Relaxed point defects in HfSe2S (P21/m)

Each is one defect in a periodic cell, named by the atoms that it adds and removes. Nearby atoms may have rearranged, and its site needn't be the most stable one. Unless it was free, the lattice is the bulk crystal's, which may come from another functional.

One S vacancy (Hf12S11Se24), relaxed in r2SCAN+rVV10:
47
Lattice="4.0303 0 9.2386 10.5045 0 -0.0275 0 11.0134 0" pbc="T T T"
Se 10.002 2.782 1.536
Se 7.157 10.066 1.532
Se 4.761 2.707 1.646
Se 7.193 2.792 1.568
Se 1.875 6.416 1.57
Se 4.743 6.433 1.614
Se 7.144 6.423 1.573
Se 9.979 6.429 1.611
Se 9.966 10.062 1.577
Se 1.931 2.68 1.709
Se 1.894 10.148 1.655
Se 4.727 10.161 1.691
Hf 6.074 0.928 3.237
Hf 11.11 0.912 3.236
Hf 5.963 4.584 3.241
Hf 11.202 4.58 3.227
Hf 5.961 8.274 3.24
Hf 11.201 8.266 3.23
S 8.584 0.918 4.164
S 3.324 4.579 4.167
S 8.576 4.57 4.179
S 3.323 8.271 4.163
S 8.576 8.277 4.182
S 5.9 2.724 5.023
S 11.248 2.724 5.018
S 5.953 6.428 5.034
S 11.207 6.424 5.022
S 5.91 10.133 5.023
S 11.255 10.125 5.016
Hf 8.575 2.748 5.99
Hf 3.312 2.774 5.983
Hf 3.323 6.427 5.955
Hf 8.573 6.422 5.968
Hf 3.317 10.075 5.979
Hf 8.571 10.103 5.99
Se 4.558 0.921 7.517
Se 9.808 0.917 7.598
Se 12.634 0.912 7.591
Se 4.554 4.584 7.58
Se 7.369 4.58 7.634
Se 9.806 4.585 7.592
Se 12.621 4.576 7.596
Se 4.562 8.28 7.581
Se 7.373 8.265 7.642
Se 9.811 8.267 7.579
Se 12.629 8.265 7.6
Se 7.375 0.922 7.661

One S vacancy (Hf12S11Se24, charge +2), relaxed in r2SCAN+rVV10:
47
Lattice="4.0303 0 9.2386 10.5045 0 -0.0275 0 11.0134 0" pbc="T T T"
Se 7.137 2.784 1.499
Se 7.141 10.047 1.501
Se 1.873 2.697 1.602
Se 9.962 2.816 1.552
Se 1.88 6.414 1.574
Se 4.738 6.434 1.614
Se 7.14 6.42 1.564
Se 9.981 6.427 1.627
Se 1.876 10.142 1.608
Se 9.967 10.053 1.552
Se 4.73 2.706 1.679
Se 4.732 10.157 1.673
Hf 6.173 0.92 3.178
Hf 10.991 0.923 3.154
Hf 5.959 4.603 3.238
Hf 11.215 4.593 3.232
Hf 5.959 8.253 3.241
Hf 11.215 8.253 3.227
S 8.582 0.918 4.139
S 3.328 4.565 4.179
S 8.578 4.566 4.173
S 3.326 8.281 4.178
S 8.576 8.284 4.174
S 5.869 2.701 5.007
S 11.311 2.691 4.992
S 11.22 6.426 5.034
S 5.872 10.149 5.011
S 11.319 10.163 4.985
S 5.949 6.425 5.052
Hf 8.568 2.754 5.983
Hf 3.325 6.422 5.956
Hf 8.571 6.424 5.959
Hf 8.554 10.094 5.984
Hf 3.323 2.886 6.09
Hf 3.318 9.964 6.088
Se 4.549 0.908 7.499
Se 9.797 0.906 7.562
Se 12.647 0.928 7.588
Se 4.556 4.624 7.646
Se 9.8 4.575 7.576
Se 4.569 8.209 7.627
Se 9.811 8.267 7.554
Se 7.396 0.933 7.661
Se 7.405 4.584 7.658
Se 12.646 4.633 7.676
Se 12.659 8.235 7.687
Se 7.418 8.281 7.682

One S vacancy (Hf12S11Se24, charge -2), relaxed in r2SCAN+rVV10:
47
Lattice="4.0303 0 9.2386 10.5045 0 -0.0275 0 11.0134 0" pbc="T T T"
Se 7.214 2.793 1.569
Se 9.892 2.777 1.565
Se 1.89 6.439 1.577
Se 4.741 6.416 1.592
Se 7.152 6.432 1.577
Se 9.983 6.417 1.591
Se 7.255 10.073 1.578
Se 9.914 10.055 1.571
Se 1.937 2.716 1.669
Se 4.67 2.661 1.718
Se 4.685 10.149 1.713
Se 1.975 10.187 1.702
Hf 6.096 0.905 3.196
Hf 11.049 0.929 3.167
Hf 5.946 4.56 3.228
Hf 11.194 4.565 3.207
Hf 5.965 8.289 3.223
Hf 11.212 8.298 3.211
S 8.576 0.917 4.204
S 3.317 4.58 4.177
S 8.572 4.581 4.193
S 3.331 8.265 4.19
S 8.586 8.267 4.191
S 5.893 2.715 5.015
S 11.247 2.704 4.995
S 5.948 6.431 5.013
S 11.215 6.425 4.995
S 5.922 10.14 5.023
S 11.274 10.146 5.001
Hf 3.3 2.805 6.033
Hf 8.57 2.77 6.022
Hf 3.328 6.411 5.994
Hf 8.579 6.426 6.008
Hf 3.353 10.059 6.023
Hf 8.583 10.084 6.011
Se 4.574 0.953 7.547
Se 9.82 0.937 7.612
Se 12.629 0.891 7.6
Se 12.564 4.528 7.575
Se 4.628 4.612 7.575
Se 7.297 4.584 7.611
Se 9.852 4.602 7.567
Se 12.567 8.23 7.576
Se 4.604 8.312 7.573
Se 7.337 8.251 7.624
Se 9.867 8.28 7.586
Se 7.375 0.894 7.679

One S vacancy (Hf12S11Se24, charge +1, atomic moments summing to 0.5 μB), loosely relaxed in r2SCAN+rVV10:
47
Lattice="4.0303 0 9.2386 10.5045 0 -0.0275 0 11.0134 0" pbc="T T T"
Se 10.015 2.781 1.518
Se 7.137 10.068 1.51
Se 4.771 2.712 1.626
Se 7.183 2.785 1.562
Se 1.876 6.412 1.57
Se 4.739 6.436 1.61
Se 7.139 6.423 1.562
Se 9.981 6.425 1.611
Se 1.877 10.141 1.624
Se 9.968 10.066 1.573
Se 1.923 2.693 1.683
Se 4.727 10.155 1.682
Hf 6.121 0.925 3.219
Hf 11.062 0.915 3.217
Hf 5.963 4.599 3.24
Hf 11.206 4.586 3.231
Hf 5.959 8.263 3.242
Hf 11.203 8.255 3.23
S 8.584 0.917 4.153
S 3.324 4.566 4.17
S 8.575 4.574 4.173
S 3.322 8.283 4.173
S 8.575 8.275 4.169
S 5.894 2.717 5.016
S 11.249 2.716 5.018
S 5.949 6.427 5.045
S 11.211 6.424 5.031
S 5.908 10.138 5.022
S 11.263 10.133 5.011
Hf 3.309 2.785 6.007
Hf 8.573 2.752 5.984
Hf 3.322 6.424 5.954
Hf 8.57 6.427 5.962
Hf 3.317 10.067 6.006
Hf 8.565 10.094 5.983
Se 4.55 0.927 7.537
Se 9.8 0.917 7.582
Se 12.647 0.912 7.626
Se 4.544 4.588 7.598
Se 7.387 4.577 7.646
Se 9.794 4.593 7.592
Se 12.637 4.576 7.623
Se 4.555 8.276 7.588
Se 9.803 8.273 7.581
Se 12.648 8.259 7.624
Se 7.393 0.915 7.666
Se 7.397 8.263 7.666

One S vacancy (Hf12S11Se24, charge +2), relaxed in HSE06:
47
Lattice="4.0303 0 9.2386 10.5045 0 -0.0275 0 11.0134 0" pbc="T T T"
Se 7.142 2.799 1.536
Se 7.141 10.028 1.541
Se 1.87 2.696 1.641
Se 9.977 2.825 1.577
Se 1.882 6.411 1.615
Se 4.753 6.437 1.634
Se 7.141 6.417 1.608
Se 9.997 6.432 1.642
Se 9.976 10.047 1.573
Se 1.873 10.139 1.643
Se 4.746 2.712 1.691
Se 4.747 10.154 1.687
Hf 6.172 0.919 3.189
Hf 10.997 0.921 3.172
Hf 11.212 4.598 3.246
Hf 11.216 8.251 3.243
Hf 5.957 4.606 3.255
Hf 5.958 8.251 3.257
S 8.581 0.917 4.138
S 3.328 4.569 4.177
S 8.577 4.572 4.173
S 3.329 8.278 4.177
S 8.579 8.278 4.174
S 5.872 2.707 5.01
S 11.307 2.7 4.997
S 11.221 6.426 5.038
S 5.875 10.142 5.015
S 11.314 10.153 4.991
S 5.946 6.426 5.055
Hf 3.326 6.423 5.946
Hf 8.573 6.423 5.948
Hf 8.566 2.755 5.968
Hf 8.556 10.093 5.968
Hf 3.323 2.888 6.071
Hf 3.316 9.961 6.068
Se 4.541 0.905 7.47
Se 9.788 0.907 7.537
Se 12.654 0.933 7.545
Se 9.791 8.261 7.544
Se 7.402 0.933 7.622
Se 4.543 4.624 7.629
Se 7.404 4.592 7.615
Se 9.786 4.572 7.559
Se 12.648 4.641 7.64
Se 4.547 8.207 7.612
Se 7.41 8.279 7.631
Se 12.653 8.23 7.652

One S vacancy (Hf12S11Se24, charge +1, atomic moments summing to 0.5 μB), relaxed in HSE06:
47
Lattice="4.0303 0 9.2386 10.5045 0 -0.0275 0 11.0134 0" pbc="T T T"
Se 7.179 2.788 1.593
Se 10.025 2.793 1.557
Se 1.877 6.409 1.611
Se 4.752 6.44 1.633
Se 7.139 6.418 1.605
Se 9.995 6.432 1.633
Se 7.136 10.051 1.554
Se 9.982 10.068 1.596
Se 1.914 2.689 1.715
Se 4.78 2.719 1.655
Se 1.876 10.136 1.664
Se 4.742 10.155 1.704
Hf 6.115 0.925 3.232
Hf 11.063 0.914 3.233
Hf 11.208 4.59 3.244
Hf 11.206 8.255 3.242
Hf 5.96 4.599 3.254
Hf 5.957 8.26 3.257
S 8.581 0.916 4.154
S 3.324 4.572 4.167
S 8.576 4.577 4.172
S 3.325 8.275 4.169
S 8.577 8.273 4.168
S 5.898 2.723 5.019
S 11.247 2.724 5.02
S 5.947 6.427 5.047
S 11.212 6.425 5.031
S 5.91 10.132 5.026
S 11.258 10.125 5.014
Hf 3.323 6.421 5.946
Hf 8.571 6.427 5.948
Hf 3.313 2.804 5.997
Hf 8.573 2.756 5.97
Hf 3.316 10.05 5.994
Hf 8.566 10.09 5.969
Se 4.538 0.921 7.497
Se 7.4 0.922 7.622
Se 9.789 0.913 7.555
Se 12.653 0.92 7.561
Se 4.531 4.589 7.582
Se 7.391 4.59 7.604
Se 9.78 4.588 7.57
Se 12.641 4.592 7.59
Se 4.537 8.261 7.573
Se 7.397 8.265 7.62
Se 9.786 8.262 7.563
Se 12.648 8.258 7.59

One S vacancy (Hf12S11Se24), relaxed in HSE06:
47
Lattice="4.0303 0 9.2386 10.5045 0 -0.0275 0 11.0134 0" pbc="T T T"
Se 7.175 2.77 1.609
Se 10.032 2.776 1.579
Se 1.873 6.41 1.598
Se 4.758 6.439 1.624
Se 7.142 6.415 1.607
Se 9.995 6.437 1.621
Se 7.143 10.071 1.586
Se 9.999 10.082 1.61
Se 1.923 2.683 1.74
Se 4.775 2.722 1.667
Se 1.891 10.136 1.697
Se 4.747 10.159 1.707
Hf 11.205 4.587 3.236
Hf 11.203 8.259 3.24
Hf 6.044 0.928 3.279
Hf 11.136 0.912 3.287
Hf 5.962 4.588 3.25
Hf 5.96 8.269 3.251
S 3.325 8.257 4.147
S 8.579 0.918 4.171
S 3.326 4.593 4.155
S 8.575 4.574 4.171
S 8.578 8.272 4.176
S 5.916 2.745 5.033
S 11.227 2.754 5.033
S 5.954 6.427 5.038
S 11.204 6.424 5.028
S 5.925 10.111 5.035
S 11.232 10.097 5.031
Hf 3.313 2.755 5.928
Hf 3.323 6.43 5.946
Hf 8.573 6.42 5.95
Hf 3.312 10.089 5.922
Hf 8.574 2.748 5.968
Hf 8.569 10.104 5.97
Se 4.536 0.914 7.489
Se 12.652 0.914 7.543
Se 7.394 0.931 7.639
Se 9.789 0.915 7.582
Se 4.527 4.568 7.552
Se 7.384 4.588 7.601
Se 9.78 4.577 7.58
Se 12.639 4.577 7.554
Se 4.532 8.285 7.555
Se 7.388 8.269 7.604
Se 9.785 8.261 7.569
Se 12.645 8.281 7.562

One S vacancy (Hf12S11Se24, charge -2), loosely relaxed in HSE06:
47
Lattice="4.0303 0 9.2386 10.5045 0 -0.0275 0 11.0134 0" pbc="T T T"
Se 7.233 2.775 1.61
Se 9.882 2.785 1.599
Se 1.88 6.409 1.609
Se 4.759 6.45 1.612
Se 7.143 6.405 1.616
Se 9.999 6.444 1.613
Se 7.282 10.068 1.641
Se 9.877 10.076 1.609
Se 1.948 2.666 1.735
Se 4.673 2.672 1.75
Se 1.974 10.184 1.764
Se 4.654 10.204 1.792
Hf 6.078 0.904 3.206
Hf 11.054 0.917 3.175
Hf 5.946 4.544 3.234
Hf 11.193 4.546 3.211
Hf 5.966 8.319 3.219
Hf 11.206 8.318 3.21
S 8.575 0.923 4.207
S 3.324 4.576 4.166
S 8.576 4.575 4.184
S 3.332 8.26 4.178
S 8.59 8.269 4.191
S 5.914 2.72 5.029
S 11.24 2.712 5.007
S 5.952 6.433 5.008
S 11.212 6.426 4.991
S 5.931 10.125 5.047
S 11.245 10.139 5.016
Hf 3.333 6.412 5.948
Hf 3.343 10.11 5.936
Hf 3.325 2.749 5.964
Hf 8.576 2.761 5.99
Hf 8.58 6.42 5.955
Hf 8.58 10.104 5.971
Se 12.606 4.544 7.531
Se 4.59 4.576 7.539
Se 12.641 8.27 7.542
Se 4.54 0.92 7.551
Se 7.401 0.926 7.646
Se 9.789 0.911 7.599
Se 12.655 0.907 7.558
Se 7.335 4.603 7.587
Se 9.829 4.584 7.561
Se 4.534 8.292 7.57
Se 7.392 8.269 7.606
Se 9.789 8.259 7.589

One Hf vacancy (Hf11S12Se24), loosely relaxed in r2SCAN+rVV10:
47
Lattice="4.0303 0 9.2386 10.5045 0 -0.0275 0 11.0134 0" pbc="T T T"
Se 1.823 3.356 1.348
Se 1.771 6.287 1.301
Se 7.115 2.748 1.548
Se 10.091 3.03 1.464
Se 7.067 6.408 1.459
Se 1.875 9.741 1.522
Se 4.81 10.083 1.538
Se 4.751 2.704 1.588
Se 4.69 6.387 1.632
Se 9.968 6.404 1.609
Se 7.23 10.099 1.643
Se 10.738 10.793 2.827
Hf 5.941 4.554 3.23
Hf 5.964 8.254 3.183
Hf 5.936 0.885 3.265
Hf 11.22 8.114 3.262
Hf 11.171 4.412 3.486
S 3.414 0.905 4.13
S 3.317 8.22 4.133
S 8.59 8.217 4.131
S 8.433 0.908 4.191
S 3.304 4.586 4.155
S 8.557 4.571 4.161
S 5.95 2.767 5.042
S 5.959 6.415 5.006
S 5.937 10.022 5.043
S 11.177 10.043 4.969
S 11.188 2.662 5.067
S 11.221 6.398 5.075
Hf 3.306 2.71 5.912
Hf 8.578 2.717 5.946
Hf 3.38 10.139 5.872
Hf 8.486 10.099 5.921
Hf 3.33 6.418 5.959
Hf 8.558 6.403 5.956
Se 4.567 4.549 7.477
Se 12.606 8.338 7.525
Se 9.758 0.849 7.584
Se 4.528 0.89 7.632
Se 12.637 0.915 7.554
Se 9.809 4.549 7.558
Se 7.411 4.595 7.633
Se 12.685 4.608 7.646
Se 4.495 8.227 7.604
Se 9.757 8.247 7.585
Se 7.357 8.271 7.602
Se 7.361 0.923 7.651

One Hf vacancy (Hf11S12Se24, charge -2), relaxed in r2SCAN+rVV10:
47
Lattice="4.0303 0 9.2386 10.5045 0 -0.0275 0 11.0134 0" pbc="T T T"
Se 1.857 2.965 1.339
Se 7.128 2.79 1.52
Se 4.743 6.378 1.548
Se 10.013 6.415 1.515
Se 1.768 9.902 1.544
Se 10.026 2.538 1.581
Se 4.67 2.687 1.625
Se 1.896 6.421 1.618
Se 7.14 6.453 1.563
Se 4.732 10.085 1.566
Se 7.184 10.126 1.648
Se 10.747 0.051 2.925
Hf 11.203 4.424 3.2
Hf 5.942 4.549 3.201
Hf 11.179 8.187 3.22
Hf 5.935 8.276 3.19
Hf 5.915 0.904 3.252
S 3.321 4.563 4.135
S 8.567 4.563 4.111
S 3.328 8.238 4.148
S 8.573 8.266 4.117
S 3.424 0.893 4.183
S 8.415 0.913 4.229
S 5.956 2.781 5.035
S 11.203 2.785 5.03
S 5.955 6.416 4.984
S 11.212 6.366 4.981
S 11.183 9.979 5.036
S 5.939 10.038 5.051
Hf 3.278 2.719 5.91
Hf 8.603 2.754 5.929
Hf 3.31 6.391 5.926
Hf 8.585 6.397 5.893
Hf 3.366 10.113 5.908
Hf 8.515 10.102 5.944
Se 4.546 4.537 7.51
Se 9.808 4.575 7.543
Se 12.62 8.312 7.546
Se 4.525 0.876 7.618
Se 9.771 0.873 7.574
Se 12.635 0.927 7.568
Se 7.374 0.958 7.645
Se 7.413 4.637 7.618
Se 4.507 8.182 7.592
Se 9.767 8.21 7.567
Se 7.368 8.261 7.587
Se 12.669 4.635 7.654

One Hf vacancy (Hf11S12Se24, charge -4), loosely relaxed in r2SCAN+rVV10:
47
Lattice="4.0303 0 9.2386 10.5045 0 -0.0275 0 11.0134 0" pbc="T T T"
Se 10.005 3.084 1.322
Se 1.87 9.784 1.319
Se 4.67 2.83 1.581
Se 1.866 6.226 1.619
Se 7.153 6.361 1.571
Se 4.74 6.481 1.6
Se 10.022 6.617 1.628
Se 7.247 10.018 1.573
Se 7.236 2.679 1.659
Se 4.674 10.157 1.658
Se 1.764 2.453 1.829
Se 10.121 10.4 1.823
Hf 5.946 4.549 3.214
Hf 5.975 8.302 3.21
Hf 11.247 8.404 3.248
Hf 5.952 0.917 3.259
Hf 11.175 4.45 3.255
S 3.444 0.914 4.213
S 8.461 0.915 4.21
S 3.331 4.579 4.172
S 8.571 4.589 4.156
S 3.339 8.268 4.16
S 8.582 8.262 4.168
S 5.961 6.426 5.006
S 11.21 6.429 4.987
S 5.958 2.791 5.059
S 11.19 2.789 5.09
S 5.964 10.058 5.058
S 11.226 10.059 5.093
Hf 3.282 2.722 5.927
Hf 8.623 2.737 5.923
Hf 3.3 6.426 5.936
Hf 8.604 6.429 5.937
Hf 3.284 10.116 5.935
Hf 8.623 10.12 5.92
Se 4.545 4.561 7.534
Se 4.545 0.89 7.607
Se 9.808 0.89 7.586
Se 12.659 0.951 7.649
Se 7.414 4.631 7.649
Se 9.805 4.566 7.576
Se 12.667 4.654 7.631
Se 4.526 8.206 7.588
Se 9.782 8.217 7.627
Se 7.391 8.282 7.583
Se 12.645 8.288 7.608
Se 7.415 0.948 7.67

One Hf vacancy (Hf11S12Se24, charge -3, atomic moments summing to 0.7 μB), relaxed in r2SCAN+rVV10:
47
Lattice="4.0303 0 9.2386 10.5045 0 -0.0275 0 11.0134 0" pbc="T T T"
Se 10.002 2.992 1.397
Se 1.87 9.855 1.368
Se 7.185 2.683 1.647
Se 4.752 2.812 1.592
Se 1.871 6.307 1.597
Se 7.147 6.371 1.577
Se 4.746 6.473 1.611
Se 10.02 6.534 1.623
Se 7.144 10.037 1.564
Se 1.804 2.638 1.68
Se 4.703 10.158 1.666
Se 10.082 10.214 1.697
Hf 5.959 4.573 3.249
Hf 5.963 8.281 3.244
Hf 5.953 0.916 3.316
Hf 11.186 4.469 3.28
Hf 11.243 8.384 3.279
S 3.431 0.921 4.196
S 8.474 0.911 4.186
S 3.335 4.587 4.169
S 8.568 4.592 4.161
S 3.343 8.261 4.166
S 8.577 8.26 4.166
S 5.961 6.428 5.035
S 11.21 6.427 5.002
S 5.961 2.797 5.07
S 11.194 2.777 5.06
S 5.96 10.054 5.071
S 11.226 10.071 5.065
Hf 3.28 2.725 5.925
Hf 8.623 2.73 5.917
Hf 3.284 10.118 5.932
Hf 8.626 10.121 5.916
Hf 3.303 6.424 5.953
Hf 8.603 6.427 5.952
Se 4.544 4.548 7.539
Se 4.542 0.886 7.599
Se 9.812 0.883 7.581
Se 12.654 0.96 7.64
Se 9.812 4.547 7.57
Se 12.665 4.655 7.642
Se 4.527 8.205 7.59
Se 9.791 8.213 7.619
Se 7.399 8.301 7.592
Se 12.645 8.305 7.611
Se 7.416 0.957 7.662
Se 7.42 4.633 7.652

One Hf vacancy (Hf11S12Se24, charge -1, atomic moments summing to 0.6 μB), loosely relaxed in r2SCAN+rVV10:
47
Lattice="4.0303 0 9.2386 10.5045 0 -0.0275 0 11.0134 0" pbc="T T T"
Se 7.104 2.741 1.549
Se 1.793 2.781 1.477
Se 10.002 2.859 1.455
Se 7.127 6.384 1.544
Se 9.985 6.516 1.504
Se 1.856 9.817 1.528
Se 4.726 2.762 1.589
Se 1.854 6.255 1.567
Se 4.73 6.435 1.566
Se 4.795 10.112 1.551
Se 7.224 10.092 1.658
Se 10.755 10.846 2.879
Hf 5.937 4.572 3.227
Hf 11.211 8.13 3.214
Hf 5.956 8.263 3.186
Hf 5.929 0.909 3.26
Hf 11.17 4.455 3.286
S 3.418 0.917 4.147
S 3.318 4.57 4.141
S 8.561 4.584 4.131
S 3.332 8.236 4.142
S 8.578 8.244 4.128
S 8.421 0.918 4.213
S 5.953 2.785 5.041
S 11.197 2.765 5.035
S 5.951 6.423 5.006
S 11.209 6.378 5.023
S 5.934 10.04 5.042
S 11.188 10.026 4.989
Hf 3.29 2.729 5.914
Hf 8.599 2.755 5.935
Hf 3.318 6.4 5.933
Hf 8.566 6.411 5.928
Hf 3.377 10.143 5.882
Hf 8.487 10.1 5.931
Se 4.555 4.551 7.512
Se 12.6 8.328 7.5
Se 4.533 0.898 7.609
Se 7.375 0.945 7.648
Se 9.772 0.872 7.552
Se 12.64 0.929 7.57
Se 7.412 4.623 7.649
Se 9.808 4.581 7.552
Se 4.487 8.217 7.59
Se 9.754 8.235 7.584
Se 7.354 8.267 7.603
Se 12.675 4.626 7.659

One Hf vacancy (Hf11S12Se24), loosely relaxed in HSE06:
47
Lattice="4.0303 0 9.2386 10.5045 0 -0.0275 0 11.0134 0" pbc="T T T"
Se 1.786 6.221 1.319
Se 1.819 3.458 1.371
Se 10.099 3.106 1.46
Se 7.082 6.376 1.501
Se 1.864 9.708 1.538
Se 4.765 2.735 1.615
Se 7.112 2.741 1.6
Se 4.718 6.403 1.627
Se 9.999 6.403 1.603
Se 4.828 10.075 1.572
Se 7.214 10.085 1.674
Se 10.738 10.751 2.83
Hf 5.94 4.569 3.249
Hf 5.969 8.237 3.2
Hf 5.936 0.89 3.279
Hf 11.22 8.108 3.274
Hf 11.16 4.423 3.521
S 3.425 0.905 4.133
S 3.317 8.205 4.135
S 8.589 8.211 4.125
S 8.426 0.909 4.195
S 3.304 4.588 4.158
S 8.555 4.574 4.16
S 11.172 10.046 4.945
S 5.947 2.773 5.045
S 5.955 6.416 5.021
S 5.938 10.019 5.041
S 11.188 2.655 5.07
S 11.216 6.405 5.088
Hf 3.309 2.714 5.904
Hf 8.571 2.73 5.938
Hf 8.555 6.4 5.945
Hf 3.39 10.13 5.859
Hf 8.479 10.092 5.907
Hf 3.329 6.41 5.955
Se 12.643 0.908 7.519
Se 4.545 4.548 7.484
Se 12.615 8.337 7.495
Se 4.521 0.884 7.609
Se 7.362 0.927 7.618
Se 9.747 0.851 7.55
Se 7.401 4.602 7.599
Se 9.786 4.559 7.562
Se 12.673 4.603 7.605
Se 4.492 8.226 7.58
Se 9.752 8.248 7.555
Se 7.364 8.261 7.584

One Hf vacancy (Hf11S12Se24, charge -1, atomic moments summing to 0.6 μB), loosely relaxed in HSE06:
47
Lattice="4.0303 0 9.2386 10.5045 0 -0.0275 0 11.0134 0" pbc="T T T"
Se 10.013 2.901 1.447
Se 1.788 2.791 1.523
Se 9.999 6.495 1.52
Se 7.106 2.724 1.585
Se 4.742 2.774 1.602
Se 1.854 6.254 1.606
Se 4.744 6.442 1.582
Se 7.13 6.377 1.577
Se 1.856 9.806 1.559
Se 4.807 10.1 1.588
Se 7.183 10.094 1.67
Se 10.746 10.798 2.892
Hf 5.938 4.574 3.237
Hf 11.208 8.122 3.217
Hf 5.955 8.256 3.205
Hf 5.927 0.909 3.274
Hf 11.166 4.47 3.298
S 3.425 0.917 4.141
S 3.319 4.577 4.146
S 8.56 4.586 4.136
S 3.334 8.231 4.145
S 8.575 8.244 4.126
S 8.415 0.917 4.206
S 5.953 2.787 5.04
S 11.198 2.776 5.033
S 5.951 6.42 5.014
S 11.208 6.38 5.026
S 5.937 10.042 5.044
S 11.187 10.019 4.969
Hf 3.294 2.73 5.903
Hf 8.598 2.755 5.926
Hf 3.32 6.406 5.933
Hf 8.566 6.414 5.922
Hf 3.386 10.142 5.871
Hf 8.488 10.102 5.916
Se 9.766 0.868 7.529
Se 12.646 0.923 7.534
Se 4.54 4.547 7.509
Se 9.793 4.586 7.542
Se 12.608 8.336 7.475
Se 4.526 0.901 7.59
Se 7.382 0.948 7.618
Se 7.411 4.618 7.614
Se 12.67 4.622 7.617
Se 4.482 8.227 7.578
Se 9.751 8.247 7.556
Se 7.363 8.27 7.576

One Hf vacancy (Hf11S12Se24, charge -2), loosely relaxed in HSE06:
47
Lattice="4.0303 0 9.2386 10.5045 0 -0.0275 0 11.0134 0" pbc="T T T"
Se 1.859 2.969 1.35
Se 7.117 2.779 1.55
Se 10.02 6.419 1.529
Se 10.033 2.548 1.6
Se 4.687 2.689 1.646
Se 4.753 6.402 1.572
Se 7.14 6.435 1.6
Se 1.775 9.89 1.583
Se 4.762 10.086 1.596
Se 1.888 6.403 1.656
Se 7.151 10.118 1.657
Se 10.773 0.017 2.954
Hf 11.2 4.418 3.196
Hf 5.941 4.548 3.214
Hf 11.173 8.176 3.223
Hf 5.934 8.271 3.211
Hf 5.921 0.908 3.271
S 3.325 4.565 4.137
S 8.563 4.562 4.112
S 3.325 8.237 4.147
S 8.567 8.267 4.117
S 3.437 0.899 4.182
S 8.407 0.914 4.223
S 5.956 2.784 5.042
S 11.208 2.794 5.033
S 5.952 6.412 4.992
S 11.209 6.358 4.976
S 11.181 9.989 5.009
S 5.939 10.041 5.055
Hf 3.284 2.726 5.905
Hf 8.604 2.756 5.918
Hf 3.309 6.394 5.917
Hf 8.585 6.396 5.883
Hf 3.375 10.116 5.893
Hf 8.508 10.106 5.928
Se 9.764 0.87 7.548
Se 12.641 0.924 7.537
Se 4.528 4.542 7.513
Se 9.793 4.579 7.537
Se 9.763 8.217 7.535
Se 12.623 8.316 7.513
Se 4.517 0.88 7.601
Se 7.381 0.963 7.619
Se 7.412 4.635 7.585
Se 12.662 4.644 7.611
Se 4.496 8.188 7.574
Se 7.377 8.26 7.561

One Hf vacancy (Hf11S12Se24, charge -4), relaxed in HSE06:
47
Lattice="4.0303 0 9.2386 10.5045 0 -0.0275 0 11.0134 0" pbc="T T T"
Se 1.885 9.778 1.344
Se 10.001 3.066 1.357
Se 4.687 2.826 1.618
Se 1.865 6.235 1.64
Se 7.151 6.362 1.599
Se 4.752 6.489 1.616
Se 10.035 6.615 1.633
Se 7.225 10.022 1.595
Se 7.206 2.704 1.668
Se 4.703 10.138 1.678
Se 1.773 2.522 1.811
Se 10.123 10.332 1.804
Hf 5.944 4.561 3.234
Hf 5.979 8.293 3.232
Hf 5.957 0.916 3.277
Hf 11.174 4.461 3.258
Hf 11.253 8.392 3.256
S 3.454 0.918 4.213
S 8.456 0.913 4.208
S 3.335 4.581 4.177
S 8.568 4.59 4.157
S 3.344 8.265 4.165
S 8.582 8.264 4.17
S 5.959 6.427 5.017
S 11.21 6.427 4.993
S 5.958 2.791 5.057
S 11.193 2.8 5.087
S 11.222 10.049 5.089
S 5.961 10.059 5.059
Hf 3.282 2.726 5.924
Hf 8.629 2.739 5.913
Hf 3.298 6.424 5.936
Hf 8.608 6.428 5.929
Hf 3.278 10.113 5.927
Hf 8.626 10.118 5.916
Se 4.528 4.554 7.533
Se 4.528 0.884 7.592
Se 9.798 0.893 7.571
Se 7.417 0.952 7.633
Se 12.656 0.951 7.614
Se 7.415 4.629 7.608
Se 9.792 4.569 7.569
Se 12.664 4.649 7.609
Se 4.517 8.213 7.574
Se 9.777 8.213 7.607
Se 7.401 8.283 7.558
Se 12.649 8.289 7.587

One Hf vacancy (Hf11S12Se24, charge -3, atomic moments summing to 0.7 μB), relaxed in HSE06:
47
Lattice="4.0303 0 9.2386 10.5045 0 -0.0275 0 11.0134 0" pbc="T T T"
Se 10.024 2.98 1.428
Se 1.871 9.846 1.404
Se 4.766 2.818 1.616
Se 1.872 6.314 1.62
Se 7.144 6.369 1.607
Se 4.756 6.481 1.628
Se 10.029 6.528 1.625
Se 7.139 10.028 1.593
Se 1.821 2.712 1.665
Se 7.166 2.694 1.661
Se 10.078 10.148 1.674
Se 4.733 10.153 1.679
Hf 5.956 0.916 3.33
Hf 11.192 4.487 3.283
Hf 5.958 4.578 3.262
Hf 5.962 8.276 3.26
Hf 11.238 8.369 3.283
S 3.444 0.925 4.2
S 8.465 0.909 4.189
S 3.34 4.59 4.175
S 8.568 4.591 4.161
S 3.344 8.26 4.168
S 8.573 8.261 4.169
S 5.96 6.427 5.038
S 11.21 6.426 5.007
S 5.962 2.798 5.071
S 11.2 2.797 5.058
S 5.956 10.053 5.073
S 11.216 10.055 5.061
Hf 3.283 2.73 5.923
Hf 8.627 2.73 5.909
Hf 8.606 6.425 5.942
Hf 3.28 10.114 5.925
Hf 8.625 10.121 5.913
Hf 3.302 6.425 5.951
Se 4.527 4.547 7.542
Se 4.523 0.88 7.587
Se 9.801 0.886 7.572
Se 7.417 0.96 7.628
Se 12.649 0.959 7.602
Se 9.799 4.549 7.564
Se 7.421 4.629 7.61
Se 12.661 4.651 7.618
Se 4.517 8.214 7.58
Se 9.784 8.21 7.601
Se 7.407 8.302 7.57
Se 12.647 8.302 7.586
